Relaxed structures: amorphous C53H47 at 2.201 g/cm³

A learned potential made each cell by melting and quenching, and DFT then relaxed it at 0 K.

A cell of the glass, at a fixed density (C79H70), relaxed in r2SCAN+rVV10:
149
Lattice="9.1621 0 0 0 9.1621 0 0 0 9.1621" pbc="T T T"
C 0.154 0.067 0.229
H 7.015 1.329 0.202
C 3.166 2.981 0.222
H 7.311 5.323 0.188
H 7.446 3.054 0.286
C 1.732 3.393 0.273
H 2.999 7.83 0.331
H 0.398 6.482 0.423
C 0.401 1.429 0.556
H 4.643 8.336 0.648
C 0.8 5.531 0.731
C 3.32 1.583 0.816
H 5.422 2.803 0.779
H 8.836 3.753 0.796
C 5.281 3.868 0.838
C 7.533 7.656 0.767
H 5.54 6.794 0.856
C 3.262 5.352 0.98
C 8.363 8.772 1.047
C 6.735 1.195 1.216
C 3.837 3.97 1.184
H 4.039 6.074 1.181
H 5.926 0.479 1.298
H 2.423 1.297 1.348
H 1.506 3.428 1.318
C 7.479 5.216 1.255
C 8.871 4.654 1.373
H 4.142 1.549 1.534
C 6.168 7.359 1.524
H 6.458 2.118 1.674
C 1.954 5.706 1.705
C 8.948 1.735 1.789
C 6.356 4.363 1.8
C 7.427 6.589 1.815
C 7.957 0.658 1.96
H 2.05 6.74 1.98
H 3.541 7.378 1.999
H 3.632 3.627 2.185
H 6.782 3.516 2.342
H 1.229 7.883 2.312
H 5.853 4.939 2.543
H 3.507 8.998 2.493
C 5.436 8.109 2.577
C 0.215 4.21 2.736
H 2.365 2.887 2.797
H 4.525 6.035 2.811
C 3.93 8.02 2.758
H 5.426 2.017 2.918
C 0.197 2.624 2.905
C 1.514 4.975 2.905
H 1.892 1.237 3.018
H 0.456 9.139 3.077
C 7.379 0.314 3.212
C 7.884 6.679 3.213
C 1.641 2.262 3.296
C 0.863 8.164 3.294
C 6.146 8.915 3.427
H 8.766 4.557 3.549
H 4.248 3.052 3.643
H 4.403 4.538 3.624
H 7.175 4.75 3.832
C 4.469 5.593 3.785
C 8.956 7.254 3.796
C 5.063 2.387 3.862
H 3.808 0.79 3.982
C 2.015 5.256 4.085
C 3.266 7.625 4.094
C 8.523 2.314 4.2
C 7.125 5.775 4.193
H 5.87 2.929 4.342
H 7.747 3.07 4.326
C 1.983 8.368 4.301
H 2.207 0.26 4.369
C 7.958 0.917 4.379
C 3.195 6.109 4.453
H 8.849 0.346 4.624
C 4.553 1.225 4.642
C 5.657 0.206 4.747
C 1.631 2.425 4.736
C 5.655 5.897 4.664
H 1.517 4.763 4.906
H 3.885 7.999 4.896
H 5.525 6.908 5.029
C 0.39 2.356 5.248
H 3.312 3.495 5.201
C 9.038 6.906 5.248
H 1.662 8.131 5.305
H 5.258 8.505 5.257
H 4.87 4.076 5.37
C 8.023 5.862 5.373
C 6.953 0.618 5.46
H 0.856 6.504 5.489
C 2.765 2.643 5.611
C 5.383 4.92 5.805
H 6.813 7.724 5.796
C 3.762 1.556 5.904
H 6.802 3.349 5.953
C 3.153 6.028 5.985
H 6.788 1.466 6.123
H 0.316 8.839 6.12
H 3.198 0.66 6.191
C 7.371 8.536 6.246
H 2.319 5.409 6.276
C 8.777 8.023 6.273
C 7.827 5.093 6.411
H 2.85 7.004 6.354
H 5.352 0.114 6.548
C 6.592 4.302 6.467
C 0.207 1.936 6.577
C 4.369 5.542 6.749
H 5.346 2.639 6.773
H 1.827 4.061 6.75
H 8.467 1.46 6.891
C 2.267 3.094 6.942
H 5.911 6.905 6.873
H 3.602 8.219 7.031
C 4.46 2.148 7.137
H 8.481 5.095 7.261
C 1.17 2.252 7.472
C 5.042 6.693 7.466
C 5.439 9.059 7.574
H 0.248 6.507 7.651
C 8.982 7.5 7.702
C 6.92 8.68 7.682
H 1.368 8.985 7.657
C 3.507 3.181 7.821
C 4.389 7.991 7.758
H 7.344 2.204 7.927
C 6.385 4.006 7.881
C 4.009 4.626 7.902
H 0.912 4.723 7.905
H 7.463 0.384 8.06
H 8.435 3.523 8.085
H 7.145 6.543 8.11
H 2.754 0.746 8.158
C 4.837 1.134 8.163
H 2.803 6.403 8.313
C 7.46 3.182 8.391
H 5.431 6.311 8.395
C 7.585 7.478 8.404
C 0.814 8.402 8.385
C 5.319 4.323 8.598
C 2.901 5.394 8.687
C 1.509 4.769 8.806
C 3.58 0.66 8.861
H 5.467 1.629 8.87
C 1.015 2.291 8.853
H 1.537 7.79 8.908
C 3.84 8.379 9.104

A cell of the glass, at a fixed density (C79H70), relaxed in r2SCAN+rVV10:
149
Lattice="9.1621 0 0 0 9.1621 0 0 0 9.1621" pbc="T T T"
C 0.26 0.52 0.101
H 7.254 1.075 0.214
H 5.331 1.785 0.177
C 6.919 7.53 0.184
H 3.849 0.96 0.404
H 2.065 1.68 0.518
H 7.696 4.937 0.463
H 6.069 7.032 0.642
H 7.03 3.355 0.715
C 4.557 3.629 0.736
H 8.445 3.556 0.731
H 0.093 5.441 0.777
H 2.094 7.962 0.764
C 0.029 8.4 0.788
C 3.087 3.408 0.946
H 2.611 4.381 0.949
H 4.036 6.617 0.859
C 0.201 3.08 0.97
H 5.298 8.858 0.999
C 9.018 1.577 1.136
C 5.311 2.342 1.09
H 6.004 5.163 1.101
C 1.115 7.686 1.11
C 7.521 1.365 1.223
C 7.808 8.082 1.282
C 6.719 2.607 1.421
C 5.074 4.816 1.536
C 0.451 5.401 1.781
C 4.195 6.029 1.761
H 2.799 0.851 1.862
C 5.562 0.014 1.983
C 7.139 0.125 2.017
H 0.316 1.243 2.039
H 7.929 7.286 1.994
H 3.193 5.738 2.101
C 4.871 1.409 2.208
C 0.685 3.946 2.168
C 0.959 6.714 2.173
H 7.726 4.46 2.273
C 2.986 2.949 2.409
H 6.8 3.015 2.425
H 5.352 4.455 2.518
H 1.182 9.123 2.526
C 3.388 1.456 2.565
C 8.69 4.702 2.688
C 4.818 6.815 2.849
H 3.815 3.473 2.86
C 5.203 8.09 2.921
H 7.156 6.391 2.979
H 1.489 1.495 3.071
H 5.315 1.836 3.102
H 8.29 2.21 3.184
C 1.717 3.472 3.15
C 0.61 7.317 3.317
H 3.819 8.902 3.429
C 7.521 0.028 3.485
C 0.935 8.773 3.511
C 3.328 0.64 3.842
C 1.179 2.228 3.768
H 7.268 8.194 3.785
H 6.563 4.199 3.87
H 2.094 5.532 3.864
H 5.529 8.308 3.922
H 6.843 0.672 4.038
C 8.918 1.895 4.007
C 7.496 6.239 3.992
C 8.86 0.35 4.096
C 8.544 5.206 4.063
C 4.93 6.127 4.186
H 6.23 2.085 4.308
C 2.064 4.536 4.308
C 8.94 6.681 4.322
C 2.14 9.088 4.344
C 4.617 4.694 4.369
H 1.719 2.028 4.682
C 5.894 4.084 4.727
H 5.147 0.422 4.774
C 3.433 4.147 4.761
H 4.151 6.634 4.757
C 6.366 6.28 4.957
C 4.214 0.862 5.072
C 5.986 2.691 5.171
C 8.546 2.672 5.199
C 8.782 4.204 5.152
C 1.062 4.538 5.507
H 6.414 7.189 5.525
C 8.822 8.959 5.518
C 0.046 7.457 5.608
H 4.768 7.658 5.567
C 2.343 8.636 5.572
H 6.355 9.081 5.624
C 4.666 2.174 5.738
C 3.495 3.071 5.66
H 2.057 6.631 5.68
C 6.474 5.012 5.794
H 7.874 0 5.949
H 0.959 5.53 5.921
H 0.109 2.364 5.958
C 7.26 2.732 6.004
C 1.53 7.503 6.047
H 0.379 0.343 6.127
H 3.433 5.863 6.087
C 3.601 0.007 6.23
C 7.743 4.315 6.263
H 8.671 6.984 6.418
C 4.697 8.138 6.518
C 2.485 2.909 6.597
H 5.807 5.027 6.638
C 6.036 8.873 6.633
C 1.409 3.743 6.652
H 6.793 8.214 7.023
H 4.393 4.874 7.092
C 3.784 5.77 7.102
C 4.841 1.777 7.18
C 7.253 1.907 7.241
H 8.199 1.394 7.306
C 6.078 0.993 7.404
H 7.29 6.783 7.366
C 3.622 0.943 7.494
H 1.58 1.347 7.509
C 4.581 6.982 7.507
C 1.525 7.558 7.53
C 8.371 4.452 7.589
C 2.513 1.905 7.655
H 5.591 6.643 7.677
H 4.872 2.692 7.766
C 0.463 3.776 7.767
H 0.639 8.098 7.824
H 2.355 8.17 7.821
C 2.674 5.472 7.99
H 7.239 2.591 8.095
C 1.634 6.263 8.185
H 8.844 0.614 8.353
H 6.073 0.71 8.445
H 6.457 4.848 8.423
C 7.626 6.623 8.382
H 8.67 6.883 8.379
H 2.754 4.549 8.493
H 4.218 7.27 8.475
C 7.506 5.133 8.582
C 3.797 0.238 8.789
H 4.759 3.858 8.848
H 0.849 5.919 8.806
H 6.516 8.358 8.785
H 4.695 8.827 8.783
C 0.967 3.202 8.915
H 1.294 0.507 8.984
C 2.27 2.534 9.055
H 3.002 8.735 9.069

A cell of the glass, at a fixed density (C79H70), relaxed in r2SCAN+rVV10:
149
Lattice="9.1621 0 0 0 9.1621 0 0 0 9.1621" pbc="T T T"
C 0.704 0.639 0.009
H 4.286 4.864 0.023
C 6.639 7.591 0.05
H 1.667 3.348 0.096
H 7.148 6.644 0.134
H 4.092 6.728 0.129
C 7.092 0.977 0.297
C 3.181 0.998 0.394
C 0.682 3.708 0.42
C 7.604 8.657 0.429
H 5.432 3.664 0.49
C 5.603 1.077 0.692
H 1.651 7.633 0.79
H 5.822 7.567 0.763
C 8.136 1.921 0.933
C 4.654 4.297 0.86
H 8.936 6.915 0.873
H 5.37 0.057 0.995
C 2.153 6.688 0.986
H 7.222 3.772 1.094
C 3.643 7.026 1.058
H 3.746 8.107 1.086
H 3.845 3.665 1.208
C 0.042 5.92 1.164
C 0.124 1.042 1.346
H 6.114 5.618 1.345
H 8.325 5.436 1.54
C 2.995 1.326 1.686
C 7.522 2.977 1.802
C 5.361 1.835 1.944
C 0.743 3.598 1.926
C 5.224 5.239 1.853
C 7.777 8.518 1.972
H 2.027 1.115 2.11
H 1.172 2.615 2.115
H 2.671 4.42 2.136
C 1.276 6.011 2.071
C 9.111 9.124 2.13
C 4.338 6.364 2.168
H 6.995 6.536 2.207
H 0.768 8.413 2.165
H 6.98 0.002 2.282
C 6.304 2.584 2.5
C 1.675 4.595 2.525
H 4.972 8.823 2.483
C 4.063 1.527 2.659
C 8.575 3.584 2.671
H 5.592 4.76 2.747
H 2.566 8.172 2.711
C 7.576 7.252 2.755
H 4.044 3.615 2.939
H 8.262 4.593 2.95
H 1.136 6.65 2.946
H 8.504 6.769 3.014
C 4.329 0.099 3.239
C 4.038 6.792 3.407
H 6.582 0.738 3.536
H 8.302 0.661 3.528
C 3.331 8.127 3.483
C 3.879 2.795 3.622
H 5.848 7.891 3.664
H 0.301 2.043 3.81
H 1.36 0.461 3.936
C 6.307 2.96 3.922
C 8.795 2.893 4.002
H 6.546 4.043 4.004
C 1.738 4.305 4.011
C 6.815 7.57 3.974
H 4.964 0.205 4.096
C 7.441 0.781 4.176
H 0.011 7.911 4.201
H 1.992 2.262 4.445
C 2.633 3.123 4.44
C 5.02 2.677 4.499
H 4.842 5.121 4.466
H 2.141 5.203 4.482
H 6.617 6.66 4.53
C 7.505 2.233 4.571
C 4.369 6.083 4.588
C 0.493 3.854 4.746
H 1.974 7.244 4.712
C 2.619 8.138 4.782
C 1.744 0.161 4.913
C 7.388 8.62 4.935
C 8.776 8.064 5.206
H 2.335 0.966 5.31
H 7.409 4.412 5.316
H 4.519 0.897 5.396
H 7.964 6.08 5.386
H 0.494 6.163 5.446
H 5.386 8.457 5.38
C 4.824 1.906 5.692
H 3.804 4.264 5.704
C 4.184 6.637 5.837
C 8.751 6.678 5.82
C 0.622 8.996 5.843
C 3.024 3.541 5.869
H 5.405 4.131 5.946
C 3.564 7.879 5.915
C 7.349 2.408 6.012
C 6.293 8.54 5.956
H 0.14 0.751 6.132
C 0.579 4.066 6.114
C 7.384 3.898 6.286
H 6.366 7.566 6.424
H 8.187 1.946 6.488
H 2.177 5.385 6.506
C 6.056 1.836 6.58
C 3.639 2.367 6.587
C 1.947 4.32 6.592
H 1.649 7.352 6.572
H 2.888 1.595 6.673
C 6.025 4.16 6.842
C 8.65 4.3 6.917
C 6.047 0.368 7.021
C 1.224 8.248 7.019
H 6.648 6.14 7.1
C 3.632 8.689 7.13
C 4.515 6.063 7.16
C 8.653 6.642 7.307
H 3.782 5.3 7.404
C 5.851 5.489 7.446
H 8.81 1.262 7.522
H 1.165 2.127 7.6
C 5.693 2.908 7.622
H 1.991 4.071 7.639
C 4.706 0.164 7.688
H 6.858 0.154 7.679
C 2.337 8.879 7.72
H 4.332 6.873 7.844
C 0.099 7.8 7.867
C 4.283 2.544 7.957
C 8.64 5.3 8.01
H 2.04 6.389 8.039
C 0.334 1.745 8.182
H 6.227 7.665 8.226
H 7.191 1.288 8.451
H 6.338 2.886 8.49
H 3.695 3.229 8.544
H 8.042 3.276 8.472
H 5.965 5.434 8.519
H 7.72 5.128 8.584
C 4.452 1.182 8.778
C 2.114 0.385 8.856
H 2.662 5.045 8.936
C 1.909 5.819 8.945
C 8.913 8.622 8.859
C 8.816 2.749 9.011
C 0.54 5.175 9.121

A cell of the glass, at a fixed density (C79H70), relaxed in r2SCAN+rVV10:
149
Lattice="9.1621 0 0 0 9.1621 0 0 0 9.1621" pbc="T T T"
C 3.776 2.894 0.01
H 6.428 5.99 0.036
C 5.736 7.976 0.043
H 6.193 8.947 0.008
H 2.623 8.276 0.135
C 0.083 9.002 0.311
C 1.263 0.822 0.393
H 3.243 2.022 0.36
C 2.208 7.34 0.423
C 3.293 6.342 0.467
C 2.681 4.946 0.582
H 6.506 1.195 0.82
H 8.808 3.631 0.76
C 8.772 5.809 0.804
C 0.916 2.163 0.877
H 4.711 4.542 0.937
H 2.051 0.428 1.018
H 4.829 0.929 1.008
C 5.573 1.699 1.008
H 1.825 2.722 1.033
H 6.664 3.812 1.006
C 3.767 4.012 1.007
H 0.584 6.109 1.139
C 7.85 7.038 1.051
H 1.849 4.873 1.259
C 5.021 7.944 1.342
H 1.72 7.473 1.377
H 4.288 8.754 1.373
C 8.615 8.335 1.464
C 4.175 6.785 1.592
C 8.373 4.755 1.818
H 3.301 1.186 1.948
H 3.725 3.675 2.03
C 7.107 3.971 1.974
H 7.314 6.775 1.953
H 0.192 7.88 2.098
C 0.241 2.049 2.211
H 5.916 5.682 2.175
H 5.676 8.153 2.172
C 7.858 0.143 2.301
C 8.049 1.488 2.275
H 2.101 6.024 2.301
C 5.695 2.098 2.416
H 0.12 3.069 2.509
H 1.351 8.822 2.509
H 2.22 3.137 2.644
H 0.963 5.249 2.627
C 7.071 2.579 2.748
C 0.043 4.8 2.849
C 6.213 4.845 2.779
C 3.952 6.494 2.863
C 3.389 1.358 3.015
H 5.308 4.338 3.104
C 2.705 5.783 3.139
H 0.496 6.801 3.064
H 2.867 4.708 3.2
C 4.781 1.746 3.34
H 7.075 7.6 3.283
C 1.039 1.559 3.407
C 2.315 2.377 3.409
H 3.368 8.404 3.412
C 7.24 8.655 3.446
C 1.407 0.082 3.495
H 6.758 5.195 3.642
H 6.309 9.122 3.731
C 2.891 0.143 3.774
H 5.84 6.724 3.816
C 4.793 6.841 4.023
C 0.689 6.9 4.123
C 7.327 2.761 4.205
C 8.952 4.661 4.241
H 0.468 1.821 4.293
C 2.034 6.25 4.322
H 4.683 7.876 4.333
C 0.561 8.367 4.443
C 8.238 8.764 4.573
C 5.196 1.639 4.696
C 2.581 3.104 4.686
H 3.623 3.397 4.707
H 1.952 3.987 4.723
C 8.315 3.543 4.816
H 4.509 4.912 4.773
C 8.829 6.016 4.784
H 8.271 0.649 4.869
C 6.471 2.055 5.058
C 4.402 5.929 5.144
C 3.103 0.391 5.206
H 6.005 8.756 5.212
H 6.607 4.735 5.346
C 2.939 6.259 5.469
C 7.802 6.481 5.532
H 2.365 2.514 5.564
C 4.322 1.028 5.658
C 7.78 7.973 5.801
H 2.963 7.257 5.892
C 0.986 8.388 5.902
C 6.729 5.559 6.042
C 2.209 0.016 6.128
H 4.469 7.912 6.11
C 8.624 3.364 6.213
H 3.623 4.275 6.155
H 1.119 4.617 6.19
H 1.288 7.369 6.16
C 6.403 8.468 6.167
H 2.53 5.626 6.253
C 5.348 6.106 6.346
C 6.901 1.759 6.375
C 5.312 7.562 6.683
C 8.87 8.451 6.727
H 4.958 3.436 6.809
C 0.494 3.992 6.801
C 4.772 0.761 6.917
H 7.072 5.049 6.94
H 8.605 0.282 7.05
C 6.255 0.603 6.973
C 7.875 2.452 6.986
C 4.135 4.104 7.072
H 2.635 2.656 7.367
C 2.564 0.211 7.493
H 0.815 1.254 7.542
C 4.739 5.404 7.562
H 3.071 6.734 7.612
H 8.933 7.802 7.573
H 2.186 5.337 7.738
C 3.978 0.007 7.921
C 3.122 3.438 7.938
H 0.076 6.173 7.878
H 6.649 0.477 7.963
H 5.38 2.031 8.103
H 7.293 7.059 8.131
C 4.749 7.802 8.073
C 1.611 0.848 8.152
H 5.551 5.131 8.227
H 7.944 5.07 8.174
C 3.922 6.524 8.245
C 0.678 4.141 8.267
C 2.138 4.491 8.411
C 8.004 2.527 8.45
C 8.921 5.362 8.534
H 7.279 3.314 8.637
H 1.509 7.034 8.818
H 0.435 8.226 8.84
H 8.458 0.314 8.91
H 4.043 0.503 8.88
H 5.734 3.484 8.916
H 7.598 1.679 8.962
C 5.196 2.556 9.018
C 0.08 3.036 9.124
C 6.839 6.996 9.118

A cell of the glass, at a fixed density (C79H70), relaxed in r2SCAN+rVV10:
149
Lattice="9.1621 0 0 0 9.1621 0 0 0 9.1621" pbc="T T T"
C 3.782 1.527 0.018
H 7.859 4.719 0.035
C 6.729 7.037 -0.001
C 2.825 0.353 0.052
C 1.419 1.03 0.09
C 5.289 7.346 0.094
C 6.197 2.083 0.223
C 3.149 2.675 0.191
H 1.795 5.802 0.177
C 0.805 6.227 0.234
H 6.93 6.073 0.447
H 6.901 9.038 0.392
C 1.736 2.483 0.452
H 3.184 4.741 0.473
H 0.222 5.391 0.607
H 2.889 7.169 0.596
H 1.608 8.03 0.64
H 6.03 4.063 0.738
C 8.856 8.475 0.689
C 7.37 8.152 0.804
C 0.285 0.655 1.026
H 2.97 9.009 0.99
H 8.2 3.422 1.125
C 0.793 7.49 1.083
C 6.18 3.136 1.26
C 4.744 6.883 1.421
H 4.645 0.581 1.46
C 3.288 6.852 1.529
H 6.822 0.836 1.63
H 2.96 5.829 1.678
H 8.371 6.16 1.701
H 6.166 5.301 1.791
C 0.066 1.652 1.896
C 1.232 2.63 1.875
H 5.306 3.062 1.892
H 4.508 4.764 1.899
C 7.525 3.3 1.955
H 0.905 3.647 2.065
C 5.181 5.584 2.125
C 6.844 7.868 2.188
H 3.313 2.364 2.263
C 4.685 0.149 2.44
H 7.073 6.846 2.444
C 5.344 7.943 2.385
C 8.731 5.531 2.482
C 1.218 7.325 2.561
C 2.692 7.633 2.624
C 6.981 0.954 2.692
C 8.017 2.027 2.678
H 1.666 5.201 2.669
C 2.379 2.271 2.815
C 7.901 4.469 2.898
C 0.898 5.909 3.021
H 8.549 8.753 3.047
C 3.285 9.002 2.996
H 1.286 0.493 3.095
H 5.204 2.116 3.135
C 5.593 1.119 3.235
H 0.674 7.984 3.226
C 7.474 8.768 3.155
C 2.245 0.879 3.407
H 6.96 4.947 3.404
H 2.45 3.026 3.597
C 5.191 5.894 3.586
H 8.307 2.323 3.669
H 8.426 4.006 3.71
C 4.963 7.351 3.721
H 8.03 6.438 3.811
C 3.488 7.778 3.871
H 5.766 3.415 4.141
H 0.96 5.849 4.109
H 5.641 0.941 4.289
H 3.917 2.043 4.294
H 3.646 4.723 4.395
C 7.153 8.235 4.518
H 8.85 0.876 4.567
H 1.099 2.769 4.623
C 4.621 5.103 4.727
C 7.892 6.946 4.768
C 2.2 1.014 4.918
C 5.732 7.913 4.871
C 5.611 3.955 5.082
H 0.832 4.311 5.119
H 8.907 7.131 5.116
H 4.224 0.584 5.18
C 3.629 1.476 5.162
C 2.91 7.809 5.195
H 7.459 8.967 5.215
H 5.241 8.767 5.305
C 1.185 2.02 5.4
C 6.905 4.606 5.428
C 8.97 1.389 5.533
C 1.954 8.849 5.521
C 7.767 2.317 5.65
C 7.94 3.753 5.553
H 2.861 3.973 5.573
C 7.074 6.079 5.727
C 0.089 4.343 5.912
C 5.791 6.87 5.944
H 9.097 5.398 6.045
C 4.518 6.039 5.986
C 6.565 1.867 6.161
C 5.419 2.856 6.175
C 3.375 7.005 6.16
C 4.01 2.323 6.298
H 1.293 6.586 6.259
C 0.97 8.581 6.431
C 8.976 0.256 6.496
C 2.987 3.395 6.488
C 1.657 2.679 6.684
H 7.603 6.142 6.672
H 5.855 7.383 6.892
C 6.575 0.664 6.977
C 7.783 9.076 7.042
H 5.58 3.297 7.146
C 1.252 7.28 7.112
H 3.388 0.092 7.207
H 3.972 1.736 7.192
C 0.613 3.647 7.155
C 4.561 5.275 7.258
H 1.833 1.886 7.387
H 5.507 4.785 7.369
C 3.366 4.411 7.545
H 7.609 4.958 7.511
H 2.522 5.089 7.546
C 2.73 7.309 7.506
H 8.168 2.272 7.572
H 0.084 5.636 7.576
H 7.696 8.169 7.579
H 1.116 4.378 7.774
C 5.574 0.337 7.908
C 8.632 3.13 8.002
C 0.321 6.56 8.039
H 4.595 6.001 8.066
H 6.963 6.915 8.12
H 8.546 7.045 8.12
C 3.348 8.609 8.08
H 2.917 6.524 8.209
H 0.959 0.933 8.27
H 6.648 3.816 8.319
C 7.64 4.214 8.27
C 4.814 8.317 8.425
C 5.17 1.421 8.799
H 8.992 8.531 8.78
H 8.954 2.744 8.949
H 7.177 1.793 9.04
H 1.24 3.228 9.036
C 3.632 3.99 8.993
H 4.696 4.065 9.131

A cell of the glass, at a fixed density (C79H70), relaxed in r2SCAN+rVV10:
149
Lattice="9.1621 0 0 0 9.1621 0 0 0 9.1621" pbc="T T T"
H 7.334 2.596 0.036
C 5.734 5.474 0.084
C 4.245 5.63 0.128
C 6.389 6.821 0.115
H 2.719 7.462 0.125
H 2.603 4.307 0.322
C 0.065 8.813 0.302
H 7.382 0.645 0.372
C 0.806 3.513 0.442
C 7.843 6.797 0.513
C 2.497 8.432 0.546
C 3.697 1.882 0.574
C 4.307 3.132 0.56
H 5.838 7.533 0.709
C 8.475 5.445 0.833
C 8.202 0.458 1.031
C 6.243 4.475 1.034
H 3.952 6.095 1.065
C 4.355 0.771 1.206
H 8.647 1.416 1.208
C 5.511 3.282 1.219
H 0.966 7.183 1.201
C 1.141 8.245 1.198
C 7.552 4.468 1.378
C 3.667 8.741 1.397
H 7.908 7.283 1.469
H 0.09 5.641 1.569
H 2.257 5.714 1.555
C 0.322 3.071 1.653
H 2.7 3.586 1.839
C 5.578 0.96 1.867
C 6.09 2.241 1.943
C 8.173 3.382 1.998
H 0.843 2.256 2.133
H 6.588 6.285 2.076
C 4.107 7.832 2.329
C 7.724 9.009 2.283
C 6.258 8.977 2.376
H 1.194 0.633 2.558
C 2.147 5.964 2.602
C 1.012 8.719 2.636
H 4.149 4.155 2.656
H 1.126 6.294 2.736
C 5.489 7.877 2.678
C 7.256 2.561 2.794
C 3.157 3.735 2.798
H 2.521 1.748 2.943
H 8.667 5.092 3.03
C 6.171 6.611 2.998
C 3.055 7.088 3.127
C 8.689 8.515 3.076
H 7.698 1.658 3.168
H 5.447 5.829 3.231
H 4.181 1.969 3.324
C 3.205 2.41 3.477
C 2.362 4.767 3.487
H 9.108 2.623 3.702
H 6.929 3.161 3.651
C 2.057 8.155 3.671
H 1.414 4.343 3.813
H 3.67 0.337 3.913
C 8.075 5.277 3.892
C 7.252 6.539 4.04
H 0.384 0.614 4.103
H 0.111 6.93 4.07
C 8.415 7.583 4.176
H 5.581 1.051 4.269
H 5.249 3.205 4.349
C 3.712 6.466 4.336
H 1.475 7.602 4.393
H 5.096 8.014 4.457
C 2.868 9.104 4.527
H 7.237 0.657 4.624
C 3.233 5.259 4.569
C 0.127 2.464 4.735
C 2.831 2.373 4.935
H 1.045 5.678 4.879
C 0.625 1.094 5.023
H 6.085 5.274 5.045
C 6.294 0.934 5.076
H 2.116 3.163 5.115
C 8.3 4.69 5.067
C 4.522 7.397 5.143
C 2.136 1.065 5.204
C 5.257 3.105 5.435
H 3.48 4.603 5.368
C 6.615 6.171 5.359
C 9.058 3.541 5.48
H 7.302 2.696 5.598
H 5.968 0.087 5.654
C 8.501 8.005 5.654
C 3.543 8.38 5.669
H 5.416 4.091 5.818
C 6.386 2.217 5.874
C 3.958 2.539 5.935
C 1.065 6.039 5.883
H 1.907 6.703 5.974
H 7.472 8.106 5.964
C 9.104 0.208 6.071
C 7.785 5.636 6.122
C 5.54 6.887 6.106
H 4.082 9.12 6.242
H 2.299 0.844 6.251
H 4.171 1.576 6.382
C 8.967 6.717 6.354
H 2.808 7.967 6.353
H 8.302 0.775 6.53
H 4.334 5.231 6.451
H 5.896 7.739 6.677
H 1.536 1.914 6.797
H 3.583 3.113 6.782
H 2.302 4.586 6.841
H 0.642 0.023 6.87
C 0.309 3.711 6.867
C 1.285 4.951 6.906
C 4.943 5.883 7.046
H 5.163 0.324 7.381
C 6.386 2.067 7.403
C 1.121 2.646 7.437
C 7.384 5.083 7.435
H 6.863 9.134 7.494
H 1.199 7.558 7.614
H 5.56 3.995 7.733
H 3.011 6.537 7.702
H 1.821 0.029 7.801
C 6.093 0.655 7.822
H 5.507 2.568 7.789
C 5.927 4.995 7.798
C 0.317 6.937 7.785
C 8.305 3.961 7.852
H 3.475 4.076 8.046
H 7.677 5.896 8.048
H 3.528 0.082 8.086
H 8.388 1.84 8.077
C 4.028 6.507 8.07
H 7.849 8.152 8.071
C 7.62 2.606 8.159
C 0.933 5.603 8.228
H 6.327 7.223 8.279
H 4.335 7.53 8.276
C 2.558 0.243 8.55
C 1.503 2.599 8.725
C 8.586 7.689 8.711
H 0.469 0.356 8.754
H 5.945 0.552 8.884
H 1.778 5.811 8.872
C 0.038 4.622 8.956
C 2.521 1.633 9.052
C 3.623 4.278 9.102
